Relaxed structures: Ca3Sb2S4Te2

Biaxial strain was applied to Ca3Sb2S4Te2 in the (0001) plane. Positive strain is tensile. Indices refer to the conventional cell of the ordered crystal (R-3m). The atoms and the rest of the lattice relaxed, so that the only stress is the imposed one.

Ca3Sb2S4Te2 (R-3m), -1.5% biaxial strain in the (0001) plane, relaxed in r2SCAN+D3(BJ):
{"group": "R-3m", "cell": {"a": 4.015, "c": 60.657}, "sites": [["Ca", "3a", 0, 0, 0], ["Ca", "6c", 0, 0, 0.2796], ["S", "6c", 0, 0, 0.0803], ["S", "6c", 0, 0, 0.3602], ["Sb", "6c", 0, 0, 0.4433], ["Te", "6c", 0, 0, 0.1939]]}

Ca3Sb2S4Te2 (R-3m), -1.5% biaxial strain in the (0001) plane, relaxed in rVV10:
{"group": "R-3m", "cell": {"a": 4.069, "c": 60.945}, "sites": [["Ca", "3a", 0, 0, 0], ["Ca", "6c", 0, 0, 0.2796], ["S", "6c", 0, 0, 0.0801], ["S", "6c", 0, 0, 0.3602], ["Sb", "6c", 0, 0, 0.4437], ["Te", "6c", 0, 0, 0.1929]]}

Ca3Sb2S4Te2 (R-3m), -1.5% biaxial strain in the (0001) plane, relaxed in HSE06+D3(BJ):
{"group": "R-3m", "cell": {"a": 3.965, "c": 59.053}, "sites": [["Ca", "3a", 0, 0, 0], ["Ca", "6c", 0, 0, 0.2786], ["S", "6c", 0, 0, 0.0819], ["S", "6c", 0, 0, 0.3607], ["Sb", "6c", 0, 0, 0.445], ["Te", "6c", 0, 0, 0.1915]]}

Ca3Sb2S4Te2 (R-3m), -0.75% biaxial strain in the (0001) plane, relaxed in r2SCAN+D3(BJ):
{"group": "R-3m", "cell": {"a": 4.046, "c": 60.278}, "sites": [["Ca", "3a", 0, 0, 0], ["Ca", "6c", 0, 0, 0.2795], ["S", "6c", 0, 0, 0.0803], ["S", "6c", 0, 0, 0.3602], ["Sb", "6c", 0, 0, 0.4433], ["Te", "6c", 0, 0, 0.1939]]}

Ca3Sb2S4Te2 (R-3m), -0.75% biaxial strain in the (0001) plane, relaxed in rVV10:
{"group": "R-3m", "cell": {"a": 4.1, "c": 60.544}, "sites": [["Ca", "3a", 0, 0, 0], ["Ca", "6c", 0, 0, 0.2796], ["S", "6c", 0, 0, 0.0801], ["S", "6c", 0, 0, 0.3602], ["Sb", "6c", 0, 0, 0.4437], ["Te", "6c", 0, 0, 0.1929]]}

Ca3Sb2S4Te2 (R-3m), -0.75% biaxial strain in the (0001) plane, relaxed in HSE06+D3(BJ):
{"group": "R-3m", "cell": {"a": 3.995, "c": 58.675}, "sites": [["Ca", "3a", 0, 0, 0], ["Ca", "6c", 0, 0, 0.2785], ["S", "6c", 0, 0, 0.0819], ["S", "6c", 0, 0, 0.3607], ["Sb", "6c", 0, 0, 0.445], ["Te", "6c", 0, 0, 0.1916]]}

Ca3Sb2S4Te2 (R-3m), +0.75% biaxial strain in the (0001) plane, relaxed in r2SCAN+D3(BJ):
{"group": "R-3m", "cell": {"a": 4.107, "c": 59.502}, "sites": [["Ca", "3a", 0, 0, 0], ["Ca", "6c", 0, 0, 0.2794], ["S", "6c", 0, 0, 0.0803], ["S", "6c", 0, 0, 0.3603], ["Sb", "6c", 0, 0, 0.4433], ["Te", "6c", 0, 0, 0.1939]]}

Ca3Sb2S4Te2 (R-3m), +0.75% biaxial strain in the (0001) plane, relaxed in rVV10:
{"group": "R-3m", "cell": {"a": 4.162, "c": 59.727}, "sites": [["Ca", "3a", 0, 0, 0], ["Ca", "6c", 0, 0, 0.2794], ["S", "6c", 0, 0, 0.0802], ["S", "6c", 0, 0, 0.3603], ["Sb", "6c", 0, 0, 0.4438], ["Te", "6c", 0, 0, 0.1928]]}

Ca3Sb2S4Te2 (R-3m), +0.75% biaxial strain in the (0001) plane, relaxed in HSE06+D3(BJ):
{"group": "R-3m", "cell": {"a": 4.056, "c": 57.892}, "sites": [["Ca", "3a", 0, 0, 0], ["Ca", "6c", 0, 0, 0.2784], ["S", "6c", 0, 0, 0.0819], ["S", "6c", 0, 0, 0.3608], ["Sb", "6c", 0, 0, 0.445], ["Te", "6c", 0, 0, 0.1916]]}

Ca3Sb2S4Te2 (R-3m), +1.5% biaxial strain in the (0001) plane, relaxed in r2SCAN+D3(BJ):
{"group": "R-3m", "cell": {"a": 4.138, "c": 59.109}, "sites": [["Ca", "3a", 0, 0, 0], ["Ca", "6c", 0, 0, 0.2794], ["S", "6c", 0, 0, 0.0804], ["S", "6c", 0, 0, 0.3603], ["Sb", "6c", 0, 0, 0.4433], ["Te", "6c", 0, 0, 0.1939]]}

Ca3Sb2S4Te2 (R-3m), +1.5% biaxial strain in the (0001) plane, relaxed in rVV10:
{"group": "R-3m", "cell": {"a": 4.193, "c": 59.312}, "sites": [["Ca", "3a", 0, 0, 0], ["Ca", "6c", 0, 0, 0.2794], ["S", "6c", 0, 0, 0.0802], ["S", "6c", 0, 0, 0.3603], ["Sb", "6c", 0, 0, 0.4439], ["Te", "6c", 0, 0, 0.1927]]}

Ca3Sb2S4Te2 (R-3m), +1.5% biaxial strain in the (0001) plane, relaxed in HSE06+D3(BJ):
{"group": "R-3m", "cell": {"a": 4.086, "c": 57.51}, "sites": [["Ca", "3a", 0, 0, 0], ["Ca", "6c", 0, 0, 0.2784], ["S", "6c", 0, 0, 0.0819], ["S", "6c", 0, 0, 0.3608], ["Sb", "6c", 0, 0, 0.445], ["Te", "6c", 0, 0, 0.1916]]}

Ca3Sb2S4Te2 (R-3m), +1.5% biaxial strain in the (0001) plane, other dimensions held, relaxed in r2SCAN+D3(BJ):
{"group": "R-3m", "cell": {"a": 4.138, "c": 59.897}, "sites": [["Ca", "3a", 0, 0, 0], ["Ca", "6c", 0, 0, 0.2798], ["S", "6c", 0, 0, 0.0798], ["S", "6c", 0, 0, 0.3601], ["Sb", "6c", 0, 0, 0.4426], ["Te", "6c", 0, 0, 0.195]]}

Ca3Sb2S4Te2 (R-3m), +1.5% biaxial strain in the (0001) plane, other dimensions held, relaxed in rVV10:
{"group": "R-3m", "cell": {"a": 4.193, "c": 60.139}, "sites": [["Ca", "3a", 0, 0, 0], ["Ca", "6c", 0, 0, 0.2797], ["S", "6c", 0, 0, 0.0798], ["S", "6c", 0, 0, 0.3601], ["Sb", "6c", 0, 0, 0.4433], ["Te", "6c", 0, 0, 0.1936]]}

Ca3Sb2S4Te2 (R-3m), +1.5% biaxial strain in the (0001) plane, other dimensions held, relaxed in HSE06+D3(BJ):
{"group": "R-3m", "cell": {"a": 4.086, "c": 58.295}, "sites": [["Ca", "3a", 0, 0, 0], ["Ca", "6c", 0, 0, 0.2786], ["S", "6c", 0, 0, 0.0816], ["S", "6c", 0, 0, 0.3607], ["Sb", "6c", 0, 0, 0.4445], ["Te", "6c", 0, 0, 0.1924]]}
